Relaxed point defects in CdLi2As4O12 (R-3)

Each is one defect in a periodic cell, named by the atoms that it adds and removes. Nearby atoms may have rearranged, and its site needn't be the most stable one. Unless it was free, the lattice is the bulk crystal's, which may come from another functional.

One interstitial H atom (As16Cd4HLi8O48, charge +1), loosely relaxed in r2SCAN+rVV10:
77
Lattice="-9.6419 0 0 -4.821 -8.3502 0 -4.821 -2.7834 9.5811" pbc="T T T"
H -6.064 -6.192 0.328
O -6.314 -5.78 1.232
O -11.446 -8.399 1.427
O -6.617 -8.39 1.411
O -13.556 -6.8 1.418
O -8.754 -6.818 1.407
O -11.132 -5.76 1.418
O -9.041 -4.207 1.419
O -4.19 -4.211 1.409
O -11.139 -2.624 1.428
O -6.324 -2.614 1.428
O -8.703 -1.602 1.437
O -3.892 -1.577 1.423
As -12.017 -6.997 2.407
As -7.263 -7.029 2.397
As -9.629 -2.81 2.429
As -4.807 -2.798 2.397
As -9.639 -5.587 2.47
As -4.734 -5.574 2.49
As -7.219 -1.419 2.514
As -2.398 -1.435 2.488
O -5.741 -6.79 3.38
O -8.063 -5.749 3.415
O -5.455 -4.2 3.417
O -7.831 -8.36 3.485
O -12.653 -8.345 3.488
O -10.528 -6.835 3.474
O -12.895 -5.769 3.486
O -10.24 -4.183 3.48
O -8.135 -2.658 3.498
O -3.322 -2.667 3.478
O -10.51 -1.585 3.483
O -5.684 -1.602 3.494
Li -14.464 -8.346 4.318
Li -12.027 -4.186 4.329
Li -7.222 -4.201 4.334
Li -9.634 -8.377 4.353
Li -12.047 -6.959 5.292
Li -7.258 -6.936 5.303
Li -9.636 -2.747 5.291
Li -4.834 -2.736 5.287
O -13.584 -9.537 6.129
O -15.966 -8.47 6.104
O -13.857 -6.956 6.087
O -9.044 -6.96 6.126
O -11.185 -5.369 6.097
O -6.377 -5.352 6.081
O -13.559 -4.29 6.069
O -8.735 -4.295 6.108
O -11.444 -2.765 6.091
O -8.793 -9.54 6.152
O -11.134 -8.493 6.178
O -6.609 -2.759 6.158
As -16.875 -9.706 7.102
As -12.074 -9.714 7.148
As -14.482 -5.532 7.052
As -9.654 -5.538 7.101
As -12.061 -4.133 7.141
As -14.471 -8.317 7.179
As -9.644 -8.312 7.229
As -7.251 -4.144 7.186
O -15.064 -6.903 8.142
O -13.003 -5.328 8.127
O -10.559 -4.332 8.149
O -5.73 -4.344 8.147
O -15.386 -9.539 8.163
O -12.96 -8.487 8.189
O -8.119 -8.497 8.185
O -10.257 -6.904 8.192
O -8.16 -5.369 8.164
O -12.649 -2.741 8.151
O -7.848 -2.745 8.193
O -10.578 -9.507 8.303
Cd -12.149 -6.784 9.535
Cd -16.84 -6.937 9.567
Cd -14.389 -2.905 9.572
Cd -9.673 -2.798 9.567

One interstitial H atom (As16Cd4HLi8O48, charge -1), loosely relaxed in r2SCAN+rVV10:
77
Lattice="-9.6419 0 0 -4.821 -8.3502 0 -4.821 -2.7834 9.5811" pbc="T T T"
Cd -12.052 -4.16 0.035
Cd -7.272 -4.012 0.014
Cd -9.547 -0.079 0.049
Cd -4.829 -0.022 0.015
H -6.391 -6.416 0.247
O -6.626 -5.899 1.061
O -13.432 -6.857 1.312
O -11.396 -8.413 1.44
O -6.61 -8.391 1.43
O -11.116 -5.734 1.417
O -9.05 -4.198 1.418
O -4.122 -4.037 1.423
O -11.115 -2.592 1.424
O -8.671 -1.612 1.434
O -3.88 -1.522 1.444
O -8.842 -6.879 1.484
O -6.311 -2.617 1.486
As -12.04 -6.986 2.371
As -7.274 -7.022 2.435
As -9.617 -2.799 2.424
As -9.651 -5.587 2.481
As -4.768 -2.752 2.458
As -7.19 -1.401 2.532
As -2.387 -1.399 2.498
As -4.773 -5.519 2.562
O -8.092 -5.697 3.413
O -7.933 -8.39 3.465
O -12.669 -8.346 3.476
O -10.545 -6.815 3.487
O -12.821 -5.797 3.52
O -10.25 -4.157 3.483
O -8.127 -2.651 3.509
O -3.248 -2.607 3.507
O -10.477 -1.568 3.485
O -5.666 -1.477 3.497
O -5.96 -6.966 3.615
O -5.353 -3.924 3.669
Li -14.482 -8.342 4.266
Li -9.65 -8.322 4.308
Li -12.045 -4.188 4.27
Li -7.156 -4.176 4.28
Li -7.185 -6.969 5.209
Li -12.057 -6.924 5.178
Li -9.63 -2.76 5.234
Li -4.847 -2.77 5.221
O -8.78 -9.569 6.14
O -13.591 -9.547 6.11
O -15.967 -8.49 6.117
O -11.134 -8.479 6.137
O -13.855 -6.959 6.098
O -9.015 -6.97 6.112
O -11.167 -5.384 6.102
O -6.361 -5.357 6.099
O -13.538 -4.305 6.097
O -8.73 -4.299 6.109
O -11.42 -2.783 6.105
O -6.616 -2.766 6.133
As -16.871 -9.725 7.107
As -12.068 -9.713 7.108
As -9.632 -5.553 7.095
As -14.471 -5.541 7.076
As -14.471 -8.325 7.175
As -9.636 -8.333 7.195
As -12.041 -4.155 7.15
As -7.236 -4.146 7.179
O -12.978 -5.361 8.144
O -15.374 -9.554 8.167
O -10.574 -9.553 8.217
O -12.954 -8.491 8.159
O -8.119 -8.51 8.169
O -15.074 -6.913 8.152
O -10.24 -6.925 8.169
O -8.139 -5.376 8.158
O -10.539 -4.353 8.159
O -5.709 -4.326 8.154
O -12.634 -2.764 8.156
O -7.847 -2.745 8.171

One interstitial H atom (As16Cd4HLi8O48, atomic moments summing to 0.9 μB), loosely relaxed in r2SCAN+rVV10:
77
Lattice="-9.6419 0 0 -4.821 -8.3502 0 -4.821 -2.7834 9.5811" pbc="T T T"
O -11.465 -8.376 1.414
O -6.643 -8.371 1.427
O -13.601 -6.799 1.434
O -8.755 -6.781 1.415
O -11.164 -5.752 1.399
O -6.34 -5.738 1.444
O -9.054 -4.195 1.396
O -4.238 -4.208 1.416
O -11.174 -2.606 1.409
O -6.351 -2.618 1.413
O -8.737 -1.571 1.411
O -3.917 -1.572 1.414
As -12.07 -6.976 2.401
As -7.249 -6.975 2.41
As -9.674 -5.568 2.438
As -9.656 -2.793 2.39
As -4.832 -2.799 2.395
As -4.835 -5.579 2.496
As -7.242 -1.405 2.474
As -2.426 -1.403 2.484
O -10.283 -4.165 3.449
O -12.678 -8.344 3.469
O -7.872 -8.334 3.48
O -10.562 -6.82 3.454
O -5.764 -6.819 3.496
O -12.939 -5.756 3.476
O -8.149 -5.727 3.476
O -5.442 -4.162 3.48
O -8.165 -2.644 3.463
O -3.336 -2.65 3.464
O -10.531 -1.577 3.469
O -5.711 -1.587 3.465
Li -14.439 -8.383 4.321
Li -12.059 -4.182 4.328
Li -7.218 -4.13 4.322
Li -9.689 -8.427 4.36
H -8.898 -6.174 4.941
Li -12.066 -6.974 5.294
Li -7.011 -7 5.274
Li -9.663 -2.755 5.254
Li -4.804 -2.826 5.262
O -8.94 -6.676 5.809
O -8.699 -9.685 6.091
O -13.611 -9.577 6.096
O -11.192 -8.554 6.052
O -15.946 -8.528 6.116
O -13.863 -6.99 6.094
O -11.176 -5.384 6.095
O -6.343 -5.377 6.093
O -13.541 -4.341 6.102
O -8.735 -4.218 6.128
O -11.408 -2.837 6.118
O -6.599 -2.812 6.096
As -16.852 -9.779 7.109
As -12.075 -9.748 7.064
As -14.459 -5.575 7.093
As -9.638 -5.511 7.083
As -14.463 -8.36 7.182
As -9.637 -8.446 7.21
As -12.054 -4.186 7.179
As -7.22 -4.157 7.167
O -12.94 -8.527 8.147
O -10.213 -6.868 8.121
O -8.129 -5.403 8.118
O -15.341 -9.603 8.161
O -10.595 -9.599 8.181
O -8.054 -8.614 8.224
O -15.071 -6.951 8.155
O -12.965 -5.421 8.154
O -5.708 -4.363 8.156
O -10.535 -4.345 8.165
O -12.64 -2.807 8.179
O -7.823 -2.767 8.162
Cd -12.024 -6.966 9.553
Cd -7.253 -6.963 9.56
Cd -14.465 -2.801 9.575
Cd -9.639 -2.794 9.576
